Relaxed surfaces of ScOsGe (P-62m)

Miller indices refer to the conventional cell with roughly a = 7.0 Å, c = 3.4 Å. A slab's termination, or an adsorbate's site, needn't be the most stable one. Unless it was free, the lattice is the bulk crystal's, which may come from another functional.

A (11-21) slab with N added as an adsorbate (Ge9NOs9Sc9), relaxed in RPBE with the first 14 atoms held:
28
Lattice="7.8512 0 0 -1.5535 7.6959 0 0 0 21.1151" pbc="T T F"
Ge 2.256 2.757 5.96
Os 3.805 4.65 6.547
Sc 5.914 7.227 6.766
Os 2.461 0.469 7.001
Os -0.027 2.505 7.001
Ge 6.264 4.496 7.115
Ge 3.167 7.03 7.115
Sc 4.751 2.108 7.19
Sc 1.126 5.074 7.19
Ge 0.791 0.966 8.686
Os 2.379 2.907 8.708
Sc 4.248 5.191 9.175
Os 6.257 0.491 9.297
Os -0.756 6.23 9.297
Sc 3.293 0.115 9.554
Sc -0.539 3.25 9.554
Ge 4.602 2.537 9.979
Ge 1.576 5.013 9.979
Os 0.836 1.022 11.163
Ge 5.6 6.844 11.335
Os 5.456 4.367 11.608
Os 3.201 6.212 11.608
Sc 2.609 3.188 11.893
Sc 5.723 1.336 12.087
Sc 0.177 5.875 12.087
Ge 3.142 0.502 12.363
Ge -0.13 3.18 12.363
N 3.833 4.685 12.641

A (11-21) slab with N added as an adsorbate (Ge9NOs9Sc9), relaxed in RPBE with the first 15 atoms held:
28
Lattice="7.8512 0 0 -1.5535 7.6959 0 0 0 21.1151" pbc="T T F"
Ge 3.139 0.666 6.221
Ge 0.032 3.209 6.221
Sc 5.811 1.403 6.52
Sc 0.225 5.974 6.52
Sc 2.82 3.446 6.81
Os 5.648 4.29 7.122
Os 3.088 6.385 7.122
Ge 5.54 6.77 7.178
Os 0.823 1.006 7.415
Ge 4.716 2.565 8.686
Ge 1.581 5.131 8.686
Sc 3.309 0.19 8.931
Sc -0.468 3.281 8.931
Os 6.257 0.491 9.318
Os -0.756 6.23 9.318
Sc 4.321 5.288 9.431
Ge 0.817 0.982 9.86
Os 2.469 2.992 9.869
Ge 3.26 7.143 11.325
Ge 6.278 4.481 11.412
Sc 4.798 2.173 11.46
Os -0.007 2.521 11.556
Sc 1.047 5.282 11.574
Os 2.423 0.593 11.716
Os 3.873 4.783 11.985
Sc 6.024 7.185 12.02
Ge 2.281 2.934 12.559
N 0.11 6.843 12.643
